Relaxed surfaces of Sr2Pd12Ga7 (P-6)

Miller indices refer to the conventional cell with roughly a = 10.2 Å, c = 4.1 Å. A slab's termination, or an adsorbate's site, needn't be the most stable one. Unless it was free, the lattice is the bulk crystal's, which may come from another functional.

A (10-10) slab (14 Ga, 24 Pd and 4 Sr atoms), relaxed in r2SCAN with the first 19 atoms held:
42
Lattice="4.0344 0 0 0 10.1058 0 0 0 31.5993" pbc="T T F"
Pd 2.017 7.663 11.942
Ga 0 9.353 12.033
Pd 0 1.702 12.714
Pd 2.017 3.475 13.73
Ga 2.017 6.128 13.989
Pd 0 7.669 13.985
Sr 2.017 0 14.544
Pd 0 5.017 15.016
Ga 0 2.551 15.147
Pd 2.017 6.563 16.474
Ga 0 8.308 16.452
Pd 2.017 3.443 16.647
Pd 0 0.734 16.934
Ga 0 5.053 17.462
Pd 2.017 9.074 17.961
Ga 2.017 1.508 18.267
Pd 0 2.953 18.716
Pd 0 7.189 18.653
Pd 2.017 5.153 19.263
Ga 0 3.326 7.83
Pd 2.017 1.574 8.013
Pd 2.017 8.738 8.09
Ga 0 -0.001 8.322
Pd 0 5.755 8.306
Pd 2.017 4.036 9.266
Ga 2.017 6.653 9.429
Pd 0 2.023 9.929
Pd 0 8.09 9.934
Pd 2.017 0.098 10.612
Ga 2.017 2.485 11.39
Sr 0 5.105 11.556
Ga 2.017 7.533 20.136
Sr 0 0.045 20.531
Pd 2.017 2.62 20.664
Ga 0 4.296 20.744
Pd 0 6.68 21.44
Pd 2.017 8.513 22.52
Pd 0 2.56 22.561
Ga 2.017 1.266 23.173
Sr 2.017 4.88 23.261
Ga 0 7.674 23.716
Pd 0 10.098 23.732

A (10-10) slab (28 Ga, 48 Pd and 8 Sr atoms), relaxed in r2SCAN with the first 42 atoms held:
84
Lattice="4.0344 0 0 0 20.2116 0 0 0 32.9037" pbc="T T F"
Ga 2.017 2.47 12.681
Ga 2.017 12.576 12.681
Sr 0 5.053 12.931
Sr 0 15.159 12.931
Pd 2.017 7.663 13.247
Pd 2.017 17.769 13.247
Ga 0 9.353 13.338
Ga 0 19.458 13.338
Pd 0 1.702 14.018
Pd 0 11.808 14.018
Pd 2.017 3.475 15.034
Pd 2.017 13.58 15.034
Ga 2.017 6.128 15.293
Pd 0 7.669 15.29
Ga 2.017 16.234 15.293
Pd 0 17.775 15.29
Sr 2.017 0 15.849
Sr 2.017 10.106 15.849
Pd 0 5.017 16.321
Pd 0 15.122 16.321
Ga 0 2.551 16.452
Ga 0 12.657 16.452
Pd 2.017 6.563 17.779
Ga 0 8.308 17.756
Pd 2.017 16.669 17.779
Ga 0 18.414 17.756
Pd 2.017 3.443 17.952
Pd 2.017 13.549 17.952
Pd 0 0.734 18.238
Pd 0 10.84 18.238
Ga 0 5.053 18.766
Ga 0 15.159 18.766
Pd 2.017 9.074 19.265
Pd 2.017 19.18 19.265
Ga 2.017 1.508 19.571
Ga 2.017 11.614 19.571
Pd 0 2.953 20.02
Pd 0 7.189 19.957
Pd 0 13.059 20.02
Pd 0 17.295 19.957
Pd 2.017 5.153 20.567
Pd 2.017 15.259 20.567
Ga 0 17.908 8.086
Ga 0 3.314 9.135
Ga 0 13.426 9.119
Pd 2.017 1.537 9.263
Pd 2.017 11.662 9.323
Pd 2.017 18.739 9.276
Pd 2.017 8.704 9.412
Ga 0 0.056 9.591
Pd 0 5.738 9.633
Ga 0 10.078 9.625
Pd 0 15.89 9.555
Pd 2.017 4.001 10.571
Pd 2.017 14.147 10.56
Ga 2.017 6.614 10.768
Ga 2.017 16.714 10.834
Pd 0 2.004 11.231
Pd 0 8.072 11.249
Pd 0 12.12 11.221
Pd 0 18.227 11.224
Pd 2.017 0.054 11.833
Pd 2.017 10.194 11.917
Ga 2.017 7.499 21.413
Ga 2.017 17.638 21.436
Sr 0 0.077 21.833
Sr 0 10.102 21.758
Pd 2.017 2.671 21.978
Ga 0 4.389 22.031
Pd 2.017 12.693 21.986
Ga 0 14.345 22.089
Pd 0 16.758 22.738
Pd 0 6.785 22.797
Pd 2.017 8.458 23.688
Pd 2.017 18.638 23.793
Pd 0 2.694 23.88
Pd 0 12.556 23.889
Ga 2.017 1.366 24.446
Ga 2.017 11.178 24.378
Sr 2.017 5.13 24.472
Sr 2.017 14.968 24.541
Pd 0 9.836 24.775
Pd 0 0.056 24.956
Ga 0 17.824 24.985

A (12-31) slab (35 Ga, 60 Pd and 10 Sr atoms), relaxed in r2SCAN with the first 34 atoms held:
105
Lattice="10.8813 0 0 -1.7012 12.8194 0 0 0 27.5234" pbc="T T F"
Ga 0.843 5.957 11.548
Pd 7.03 8.55 11.518
Pd 2.31 8.026 11.657
Ga 4.643 3.578 11.873
Pd 5.701 5.864 11.989
Ga 10.631 0.048 12.149
Ga 8.384 3.625 12.816
Ga 9.18 8.836 13.136
Pd 8.34 6.265 13.198
Pd 4.698 8.216 13.239
Ga 6.157 10.407 13.222
Pd 0.542 10.325 13.413
Ga 2.118 12.476 13.37
Pd 0.249 7.411 13.521
Sr 6.936 0.746 13.562
Pd -0.18 4.598 13.601
Pd 9.947 1.837 13.816
Pd 3.709 2.244 13.847
Pd 1.529 0.414 13.898
Pd 6.103 3.826 13.934
Sr 2.992 5.476 13.989
Ga 2.339 8.695 14.106
Pd 8.526 11.288 14.076
Pd 3.806 10.764 14.215
Ga 6.138 6.315 14.431
Pd 7.197 8.601 14.547
Ga 1.245 2.785 14.707
Ga 9.88 6.363 15.374
Ga -0.205 11.574 15.694
Ga 9.354 0.326 15.78
Pd -1.046 9.002 15.756
Pd 6.194 10.954 15.797
Ga 5.315 2.394 15.928
Pd 3.739 0.243 15.97
Ga 3.696 11.121 7.815
Ga 6.294 3.435 8.066
Ga 3.056 4.884 8.316
Ga 9.781 6.94 8.349
Sr 2.127 8.074 8.281
Pd 5.408 0.747 8.403
Pd 8.112 1.832 8.44
Pd 1.669 2.711 8.396
Pd 8.328 4.846 8.537
Pd 5.916 11.878 8.629
Sr 9.124 12.693 8.601
Pd 5.132 9.163 8.676
Pd 7.49 7.682 8.755
Pd -0.965 9.422 8.817
Pd 1.392 11.166 8.83
Ga 10.156 3.168 8.892
Pd 0.694 5.319 9.048
Pd 5.462 5.725 9.027
Ga 3.079 0.818 9.246
Pd 4.273 3.106 9.426
Ga 7.42 10.048 9.472
Ga 6.935 0.873 10.36
Ga 7.706 6.144 10.619
Ga 4.637 7.652 10.596
Pd 6.861 3.509 10.738
Pd 3.185 5.48 10.753
Ga 0.623 9.709 10.796
Pd 9.235 1.833 11.043
Pd 9.664 4.635 10.985
Pd -0.983 7.56 10.956
Sr 3.737 10.797 10.978
Pd 9.2 10.492 11.299
Pd 6.794 11.859 11.273
Pd 0.492 12.309 11.271
Pd 4.569 1.079 11.359
Sr 1.483 2.718 11.398
Sr 8.416 3.499 16.129
Pd 1.28 7.337 16.148
Pd 1.733 10.11 16.095
Pd 3.025 3.125 16.424
Pd 0.513 4.558 16.404
Pd 5.209 4.998 16.392
Pd 7.646 6.595 16.498
Pd 0.819 1.224 16.613
Sr 4.49 8.191 16.581
Pd 6.988 0.64 16.747
Ga 3.843 11.396 16.693
Ga 7.621 9.098 16.99
Pd 8.677 11.372 17.092
Ga 2.697 5.515 17.257
Ga 0.556 9.207 18.099
Pd 0.566 11.782 18.147
Ga 3.134 1.488 18.339
Pd 9.367 0.853 18.376
Ga -0.111 3.048 18.399
Pd 5.294 2.984 18.389
Ga 6.749 5.202 18.485
Pd 2.968 10.068 18.7
Pd 3.317 12.787 18.702
Pd 2.145 7.405 18.788
Sr 10.028 6.294 18.865
Pd 6.652 7.738 18.899
Pd 2.237 3.811 18.971
Pd 4.417 5.756 19.029
Pd 9.088 9.36 18.963
Ga 7.031 1.403 19.148
Pd 8.379 3.455 19.099
Sr 6.039 10.986 19.314
Pd 1.044 1.213 19.523
Ga 9.302 11.797 19.483
Ga 4.308 8.14 19.751

A (0001) slab (21 Ga, 36 Pd and 6 Sr atoms), relaxed in r2SCAN with the first 21 atoms held:
63
Lattice="10.1058 0 0 -5.0529 8.7519 0 0 0 25.486" pbc="T T F"
Sr 0 0 11.734
Pd 2.917 1.726 11.734
Pd 7.152 1.663 11.734
Ga 5.053 2.917 11.734
Pd -0.734 3.445 11.734
Ga 1.798 3.927 11.734
Ga -2.551 5.231 11.734
Pd 5.089 5.363 11.734
Pd 2.436 6.393 11.734
Pd -1.702 7.665 11.734
Ga 0.753 8.345 11.734
Ga 2.583 0.25 13.752
Pd 4.953 1.116 13.752
Ga 8.598 2.112 13.752
Pd 1.032 2.418 13.752
Pd 6.663 3.731 13.752
Pd 3.543 3.904 13.752
Sr 0 5.835 13.752
Ga 3.978 6.39 13.752
Pd -3.475 6.649 13.752
Pd 2.443 8.436 13.752
Sr 0 0 7.472
Ga 1.685 3.895 7.706
Ga -2.522 5.345 7.706
Ga 0.837 8.264 7.706
Pd 7.102 1.657 7.806
Pd 2.937 1.773 7.806
Pd -0.813 3.537 7.817
Pd 5.12 5.322 7.806
Pd 2.396 6.279 7.817
Pd -1.583 7.687 7.817
Ga 5.053 2.917 8.089
Ga 2.5 0.243 9.711
Pd 4.919 0.943 9.746
Ga 8.645 2.044 9.711
Pd 1.007 2.376 9.698
Pd 6.829 3.788 9.746
Pd 3.411 4.02 9.746
Sr 0 5.835 9.711
Ga 4.013 6.465 9.711
Pd -3.499 6.692 9.698
Pd 2.492 8.436 9.698
Ga 5.053 2.917 15.641
Pd 7.177 1.615 15.733
Pd 2.863 1.729 15.733
Pd 5.119 5.408 15.733
Sr 0 0 15.84
Ga 1.653 3.889 15.8
Ga -2.511 5.376 15.8
Ga 0.858 8.239 15.8
Pd -0.833 3.497 15.861
Pd 2.441 6.283 15.861
Pd -1.608 7.725 15.861
Pd 4.949 1.107 17.447
Pd 6.672 3.732 17.447
Pd 3.537 3.912 17.447
Pd 0.943 2.306 17.707
Pd -3.527 6.783 17.707
Pd 2.585 8.415 17.707
Ga 2.573 0.345 17.878
Ga 8.52 2.056 17.878
Ga 4.065 6.351 17.878
Sr 0 5.835 17.973

A (21-31) slab (35 Ga, 60 Pd and 10 Sr atoms), relaxed in r2SCAN with the first 36 atoms held:
105
Lattice="10.8813 0 0 1.7012 12.8194 0 0 0 27.6087" pbc="T T F"
Pd 10.876 12.258 11.546
Sr 2.449 7.467 11.745
Pd 6.676 0.769 11.842
Ga 0.653 0.336 11.965
Pd 8.544 10.563 11.996
Ga 6.239 3.236 12.127
Ga 2.498 4.18 12.11
Pd 4.038 2.003 12.16
Pd 4.778 5.31 12.235
Ga 6.394 12.197 12.172
Pd 10.32 7.795 12.816
Pd 11.062 5.029 13.028
Pd 5.676 7.852 13.22
Ga 4.07 9.939 13.229
Pd 1.247 2.402 13.282
Pd 4.151 12.574 13.638
Ga 8.14 8.748 13.702
Ga 9.417 12.389 13.733
Sr 7.89 5.476 13.877
Pd 6.36 10.517 13.949
Pd 10.067 0.585 14.022
Pd 7.679 2.176 14.104
Sr 11.835 10.205 14.303
Pd 5.181 3.507 14.4
Ga 10.038 3.073 14.523
Pd 5.347 0.481 14.554
Ga 3.197 2.115 14.73
Pd 2.542 4.741 14.718
Ga 4.743 5.974 14.685
Ga 1.002 6.918 14.668
Pd 3.282 8.048 14.793
Pd 8.824 10.532 15.374
Pd 9.566 7.767 15.586
Pd 10.633 5.14 15.84
Pd 4.18 10.59 15.778
Ga 2.575 12.677 15.787
Pd 2.287 1.696 7.96
Pd 4.973 11.859 8.176
Pd 8.878 2.405 8.372
Ga 7.355 4.401 8.374
Ga 11.25 3.211 8.485
Pd 5.695 9.089 8.49
Sr 1.711 12.548 8.581
Pd 9.657 5.219 8.734
Ga 1.058 6.864 8.712
Pd 7.336 6.911 8.723
Pd 3.511 7.543 8.918
Sr 3.881 4.479 8.983
Pd 1.392 9.322 9.153
Pd 9.927 10.846 9.296
Ga 7.736 0.448 9.47
Ga 4.144 1.207 9.509
Pd 9.854 7.967 9.488
Ga 7.857 9.523 9.477
Ga 3.732 10.117 9.494
Pd 6.284 2.534 9.671
Pd 7.293 11.978 9.782
Pd 0.981 4.912 10.288
Pd 1.706 2.21 10.508
Ga 5.51 7.199 10.504
Pd 4.404 12.407 10.742
Pd 7.207 5.119 10.787
Ga 9.663 6.059 11.115
Ga 10.862 9.654 11.216
Pd 5.654 9.857 11.189
Sr 9.424 2.758 11.266
Pd 7.783 7.827 11.398
Pd 2.339 10.666 11.51
Pd 0.922 2.464 16.182
Ga 6.251 2.294 16.313
Ga 6.644 11.517 16.309
Sr 6.403 8.205 16.436
Pd 3.154 0.442 16.521
Pd 8.623 3.298 16.651
Pd 6.204 4.872 16.651
Sr 8.679 0.167 16.857
Pd 3.709 6.25 16.905
Pd 3.915 3.211 17.108
Pd 1.09 7.577 17.144
Ga 1.74 4.756 17.219
Ga 8.574 5.773 17.177
Ga 10.366 9.637 17.157
Ga 3.315 8.747 17.269
Pd 1.821 10.777 17.335
Pd 5.573 0.502 18.053
Pd 8.033 10.483 18.174
Pd 1.026 0.543 18.387
Pd 9.17 7.854 18.448
Ga 10.391 2.645 18.495
Pd 10.521 5.252 18.663
Ga 3.394 1.47 18.841
Ga 4.658 5.139 18.88
Pd 6.938 6.146 19.004
Pd 1.812 3.297 19.14
Pd 4.711 7.785 19.154
Sr 4.942 11.028 19.185
Pd 2.348 6.087 19.32
Sr 7.166 3.008 19.477
Pd 2.263 9.015 19.524
Ga 7.111 8.556 19.583
Pd 10.511 10.227 19.559
Ga 8.949 12.267 19.631
Pd 9.397 0.626 19.727
Ga 11.183 7.515 19.78
Ga 1.726 11.488 19.755

A (11-20) slab (21 Ga, 36 Pd and 6 Sr atoms), relaxed in r2SCAN with the first 26 atoms held:
63
Lattice="4.0344 0 0 0 17.5037 0 0 0 29.8418" pbc="T T F"
Sr 2.017 2.917 12
Sr 0 8.752 12
Pd 0 12.141 12.036
Ga 0 14.586 12
Ga 0 0.407 12.753
Pd 2.017 6.334 13.032
Pd 2.017 10.855 13.578
Pd 2.017 13.772 13.61
Ga 0 4.825 13.798
Pd 0 15.84 14.099
Pd 2.017 0.315 14.443
Pd 0 2.358 14.436
Ga 0 12.272 14.502
Ga 2.017 8.502 14.583
Pd 0 7.026 14.917
Pd 0 9.839 15.35
Pd 2.017 4.848 15.543
Ga 2.017 15.392 15.545
Ga 2.017 2.362 15.978
Pd 0 14.059 16.318
Pd 2.017 7.636 16.953
Sr 0 0 17.053
Pd 0 3.389 17.089
Ga 0 5.835 17.053
Sr 2.017 11.669 17.053
Ga 0 9.158 17.806
Ga 0 9.096 7.98
Pd 2.017 14.814 8.092
Ga 0 13.475 8.751
Pd 2.017 2.005 8.92
Pd 0 6.896 9.035
Ga 0 3.407 9.145
Pd 2.017 4.785 9.21
Ga 2.017 17.075 9.301
Pd 2.017 9.028 9.412
Pd 0 11.113 9.392
Pd 0 15.686 9.806
Pd 0 0.858 10.339
Ga 2.017 6.765 10.562
Pd 2.017 13.601 10.577
Ga 2.017 11.124 10.903
Pd 0 5.292 11.272
Pd 2.017 16.449 11.842
Pd 2.017 15.056 18.086
Pd 2.017 2.152 18.618
Pd 2.017 5.062 18.554
Ga 0 13.573 18.838
Pd 0 7.068 19.177
Ga 0 3.598 19.537
Pd 2.017 8.983 19.548
Pd 0 11.064 19.532
Ga 2.017 17.293 19.753
Pd 0 15.834 19.901
Pd 0 1.162 20.269
Pd 2.017 13.343 20.475
Ga 2.017 6.486 20.64
Ga 2.017 10.957 21.134
Pd 0 5.229 21.39
Pd 2.017 15.885 21.816
Sr 2.017 2.812 21.974
Sr 0 8.613 22.045
Ga 0 14.441 21.985
Pd 0 11.992 22.146

A (20-21) slab (28 Ga, 48 Pd and 8 Sr atoms), relaxed in r2SCAN with the first 30 atoms held:
84
Lattice="10.1058 0 0 5.0529 11.9038 0 0 0 27.2746" pbc="T T F"
Pd 7.489 6.47 11.538
Pd 7.496 9.339 11.636
Pd 7.97 0.304 11.736
Pd 8.596 3.273 11.742
Pd 2.1 0.258 11.778
Pd 1.61 3.145 11.86
Pd 10.142 5.712 12.237
Ga 2.502 5.616 12.326
Pd 6.085 2.18 12.75
Pd 11.684 8.025 12.848
Sr 10.106 10.939 12.906
Ga 3.545 1.955 12.957
Ga 9.031 7.835 13.024
Ga 6.851 4.657 13.21
Ga 5.806 10.64 13.181
Sr 5.053 7.426 13.4
Pd 4.319 4.302 13.537
Pd 10.006 1.223 13.632
Pd 13.456 10.14 13.642
Ga 10.106 3.914 13.894
Ga 7.636 0.586 14.219
Pd 7.489 9.205 14.504
Pd 2.443 0.17 14.603
Pd 2.1 2.992 14.744
Pd 7.97 3.038 14.702
Pd 8.596 6.007 14.708
Pd 11.716 5.88 14.826
Pd 10.142 8.447 15.203
Ga 12.608 8.35 15.292
Pd 6.085 4.915 15.716
Pd 4.926 7.89 8.085
Ga 4.973 10.493 8.099
Ga 12.791 6.968 8.398
Pd 7.535 3.606 8.763
Pd 7.315 6.523 8.778
Pd 7.11 9.446 8.837
Pd 12.877 9.523 8.804
Pd 8.63 0.516 9.04
Pd 1.44 0.398 9.097
Pd 10.116 2.951 9.253
Ga 2.404 2.8 9.393
Sr 9.957 8.179 9.638
Pd 11.748 5.25 9.869
Ga 8.578 11.144 9.889
Pd 11.068 11.288 9.885
Ga 9.071 5.096 9.982
Sr 5.045 4.717 10.136
Ga 6.722 1.825 10.199
Ga 5.847 7.93 10.334
Pd 4.253 1.582 10.534
Pd 3.362 7.439 10.724
Pd 4.886 10.348 10.816
Ga 10.094 1.263 11.006
Ga 12.587 9.746 11.25
Pd 11.665 10.801 15.818
Sr 5.065 1.778 15.905
Ga 3.534 4.66 15.97
Ga 8.99 10.589 16.009
Ga 0.755 1.541 16.199
Ga 6.899 7.38 16.155
Sr 5.023 10.211 16.341
Pd 4.332 6.992 16.398
Pd 10.036 4.087 16.457
Pd 8.426 1.013 16.618
Ga 10.125 6.725 17.002
Ga 7.664 3.389 17.186
Pd 2.41 0.147 17.522
Pd 8.589 8.732 17.599
Pd 2.382 3.003 17.709
Pd 7.959 5.823 17.74
Pd 11.687 8.714 17.674
Pd 12.271 5.8 17.809
Pd 10.029 11.13 18.214
Ga 12.494 11.179 18.263
Pd 6.05 7.8 18.509
Pd 6.511 1.658 18.676
Ga 3.553 7.698 18.711
Ga 4.026 1.462 18.916
Ga 10.572 4.472 18.953
Sr 5.149 4.724 18.998
Ga 6.945 10.06 18.966
Pd 4.371 9.985 19.203
Sr 10.087 1.183 19.417
Pd 8.345 3.621 19.509

A (11-21) slab (28 Ga, 48 Pd and 8 Sr atoms), relaxed in r2SCAN with the first 32 atoms held:
84
Lattice="10.8813 0 0 -3.197 10.4011 0 0 0 27.9701" pbc="T T F"
Pd 9.205 1.27 11.853
Pd 6.844 2.984 11.872
Pd 4.608 0.439 11.986
Sr 1.496 2.025 12.444
Pd 3.202 4.865 12.392
Ga 7.684 5.492 12.444
Pd 9.634 4.016 12.467
Ga 7.434 9.641 12.48
Ga 4.661 6.993 12.914
Ga 4.643 2.73 13.08
Pd -0.954 6.866 13.079
Ga 0.843 5.116 13.35
Ga 0.622 8.962 13.566
Pd 5.701 4.917 13.754
Ga 8.384 2.544 14.005
Pd 2.31 7.095 13.965
Pd 7.03 7.637 13.958
Sr 3.739 9.971 14.021
Pd -1.668 9.567 14.264
Pd 9.947 0.564 14.535
Pd 3.709 0.951 14.665
Pd -0.18 3.294 15.006
Pd 8.34 5.008 15.025
Pd 6.103 2.464 15.139
Pd 4.698 6.89 15.545
Ga 1.245 1.265 15.632
Sr 2.992 4.049 15.597
Pd 0.249 6.04 15.62
Ga -1.701 7.516 15.597
Ga 6.157 9.018 16.067
Ga 6.138 4.754 16.233
Pd 0.542 8.891 16.231
Sr 0.442 5.749 7.807
Ga 2.237 8.903 7.845
Pd 6.452 5.531 8.132
Pd 3.687 6.847 8.323
Pd 8.521 7.297 8.502
Pd 4.438 9.551 8.805
Pd -0.027 8.821 8.864
Pd 5.393 0.787 9.005
Sr 7.653 10.351 9.037
Pd 8.158 1.871 9.287
Ga 6.264 3.396 9.263
Ga 5.922 7.601 9.256
Pd 1.67 2.787 9.477
Ga 3.123 4.926 9.752
Ga 3.089 0.728 9.864
Pd 8.38 4.82 10.036
Ga -0.728 3.074 10.104
Ga -0.879 6.959 10.468
Pd 4.25 2.909 10.586
Pd 0.76 5.072 10.796
Pd 5.485 5.623 10.838
Sr 2.256 7.912 10.848
Ga 6.941 0.502 10.918
Pd 7.689 7.556 11.122
Pd 5.284 8.909 11.396
Pd -0.996 9.354 11.503
Ga 2.354 7.099 16.524
Ga 5.348 0.575 16.638
Pd 7.183 6.941 16.905
Sr 8.478 1.627 17.135
Pd 3.789 9.08 17.082
Pd -2.375 9.682 17.095
Pd 3.065 1.163 17.328
Ga -0.926 4.569 17.306
Pd 0.551 2.534 17.743
Pd 5.139 3.015 17.808
Pd -0.962 7.054 18.018
Pd 1.438 5.269 18.094
Pd 7.584 4.502 18.327
Pd 6.162 8.873 18.698
Ga 2.769 3.264 18.767
Pd 1.812 7.897 18.807
Ga -0.084 9.444 18.756
Sr 4.571 6.034 18.943
Pd 5.295 0.465 19.14
Ga -0.187 0.619 19.297
Ga 7.781 6.782 19.34
Ga 3.828 9.169 19.606
Ga 6.669 2.574 19.671
Pd 2.178 1.127 19.841
Pd -2.177 8.937 19.886
Pd 8.299 0.794 20.018

A (10-11) slab (21 Ga, 36 Pd and 6 Sr atoms), relaxed in r2SCAN with the first 21 atoms held:
63
Lattice="10.1058 0 0 5.0529 9.637 0 0 0 25.7809" pbc="T T F"
Sr 10.106 1.689 11.364
Ga 5.806 1.32 11.534
Pd 6.663 5.922 11.634
Pd 3.543 6.079 11.561
Pd 3.351 0.702 11.819
Pd 11.138 4.729 12.183
Ga 8.598 4.451 12.312
Pd 12.542 9.184 12.351
Pd 4.953 3.547 12.729
Ga 7.555 8.129 12.838
Pd 5.089 8.248 12.783
Ga 2.583 2.76 13.091
Pd 7.496 2.247 13.328
Ga 11.904 6.944 13.384
Pd 9.372 6.507 13.585
Ga 5.053 6.027 13.806
Pd 1.578 0.624 14.076
Ga 9.031 0.388 14.185
Pd 2.917 4.945 14.305
Pd 7.152 4.888 14.331
Sr 10.106 9.521 14.417
Sr 5.11 9.345 7.682
Ga 10.979 9.344 8.042
Pd 6.654 4.329 8.34
Pd 3.621 4.434 8.3
Pd 8.61 8.768 8.352
Ga 8.541 2.703 8.587
Pd 11.03 2.885 8.675
Pd 12.533 7.461 8.737
Ga 7.564 6.562 8.957
Pd 5.1 6.584 9.124
Pd 4.999 1.829 9.172
Ga 2.597 1.144 9.337
Pd 7.592 0.568 9.613
Ga 11.767 5.193 9.61
Pd 9.262 4.857 9.837
Ga 5.078 4.352 10.291
Pd 6.651 8.591 10.381
Ga 14.079 8.316 10.515
Pd 7.208 3.136 10.72
Pd 2.88 3.258 10.684
Sr 10.119 7.756 10.752
Sr 10.126 3.376 15.042
Ga 5.875 2.944 15.172
Pd 6.872 7.643 15.248
Pd 13.558 7.818 15.183
Pd 3.405 2.444 15.492
Pd 11.129 6.362 15.851
Ga 8.682 6.039 16.045
Pd 7.48 1.121 16.065
Pd 4.946 5.05 16.293
Ga 2.511 0.247 16.526
Pd 10.143 0.179 16.462
Pd 7.544 3.772 16.936
Ga 2.554 4.452 16.858
Ga 11.766 8.582 17.024
Pd 9.297 8.234 17.11
Ga 5.157 7.474 17.159
Pd 1.46 2.323 17.533
Ga 9.087 2.045 17.795
Pd 7.086 6.261 17.836
Pd 13.092 6.662 17.783
Sr 5.041 1.983 18.084

A (41-50) slab (42 Ga, 72 Pd and 12 Sr atoms), relaxed in r2SCAN with the first 57 atoms held:
126
Lattice="4.0344 0 0 0 46.3105 0 0 0 29.3742" pbc="T T F"
Ga 0 32.088 12.043
Pd 2.017 7.248 12.125
Pd 0 15.935 12.114
Ga 2.017 45.229 12.079
Pd 0 39.578 12.774
Pd 2.017 4.217 12.884
Pd 2.017 17.692 13.086
Ga 0 2.508 13.236
Pd 0 46.241 13.242
Ga 2.017 15.038 13.333
Ga 2.017 29.047 13.297
Ga 0 8.407 13.429
Sr 2.017 11.026 13.54
Sr 0 26.463 13.54
Ga 0 41.9 13.54
Pd 0 13.524 13.628
Pd 0 19.624 13.749
Pd 2.017 23.84 13.723
Pd 2.017 31.538 13.7
Pd 0 33.801 13.821
Pd 2.017 37.857 13.809
Pd 0 6.011 14.024
Ga 0 22.164 13.953
Ga 2.017 35.305 13.989
Pd 2.017 43.635 14.035
Pd 0 29.654 14.683
Pd 2.017 40.604 14.794
Pd 2.017 7.768 14.996
Ga 0 38.894 15.146
Ga 2.017 5.114 15.243
Ga 2.017 19.123 15.207
Pd 0 36.317 15.152
Ga 0 44.794 15.339
Sr 2.017 1.103 15.449
Sr 0 16.539 15.449
Ga 0 31.976 15.449
Pd 0 3.601 15.538
Pd 2.017 13.917 15.633
Pd 2.017 21.614 15.609
Pd 0 9.701 15.659
Pd 0 23.877 15.731
Pd 2.017 27.933 15.719
Ga 0 12.24 15.863
Ga 2.017 25.381 15.898
Pd 2.017 33.711 15.945
Pd 0 42.398 15.934
Pd 0 19.73 16.593
Pd 2.017 30.68 16.704
Pd 2.017 44.155 16.906
Ga 2.017 9.199 17.117
Pd 0 26.393 17.061
Ga 0 28.971 17.056
Ga 0 34.871 17.249
Ga 2.017 41.501 17.153
Sr 0 6.616 17.359
Ga 0 22.053 17.359
Sr 2.017 37.489 17.359
Ga 0 38.254 8.037
Pd 0 35.83 8.365
Ga 2.017 34.663 9.126
Pd 2.017 37.57 9.298
Ga 2.017 2.665 9.544
Pd 0 7.03 9.656
Sr 2.017 31.058 9.684
Sr 0 46.268 9.68
Ga 0 28.246 9.801
Ga 2.017 8.46 9.909
Pd 0 33.486 9.951
Pd 0 39.692 10.006
Ga 0 42.153 10.01
Pd 2.017 43.705 10.017
Pd 2.017 5.098 10.103
Pd 2.017 10.938 10.295
Pd 0 25.871 10.286
Pd 0 3.175 10.827
Ga 0 12.213 10.906
Ga 2.017 24.731 11.07
Pd 0 9.362 11.204
Pd 2.017 27.635 11.153
Ga 2.017 38.996 11.391
Pd 2.017 13.492 11.495
Sr 0 36.326 11.496
Ga 0 5.536 11.592
Sr 2.017 21.113 11.611
Ga 0 18.3 11.681
Pd 2.017 33.745 11.837
Pd 2.017 41.471 11.765
Pd 2.017 1.46 11.911
Pd 0 23.546 11.865
Pd 0 29.626 11.86
Pd 0 43.734 11.915
Pd 2.017 11.71 17.439
Pd 0 40.002 17.391
Pd 2.017 3.948 17.529
Pd 2.017 17.968 17.59
Pd 0 46.047 17.617
Ga 0 2.303 17.741
Pd 0 13.899 17.667
Pd 2.017 23.596 17.668
Ga 2.017 15.406 17.853
Pd 0 32.512 17.878
Pd 2.017 20.642 18.336
Pd 0 9.962 18.442
Pd 2.017 34.324 18.745
Pd 0 16.463 18.86
Ga 0 18.944 18.919
Sr 2.017 27.536 19.125
Ga 2.017 31.681 19.107
Ga 2.017 45.323 19.095
Pd 2.017 1.495 19.185
Pd 0 30.109 19.188
Pd 2.017 40.067 19.282
Pd 0 36.21 19.37
Pd 0 4.072 19.487
Pd 2.017 8.114 19.475
Sr 0 42.691 19.458
Pd 2.017 13.659 19.611
Ga 0 12.268 19.653
Ga 0 38.67 19.755
Ga 2.017 5.496 19.861
Pd 2.017 10.771 20.238
Pd 0 45.966 20.386
Pd 0 6.641 20.704
Ga 0 9.116 20.746
Ga 0 2.041 20.967
Pd 2.017 3.437 21.28
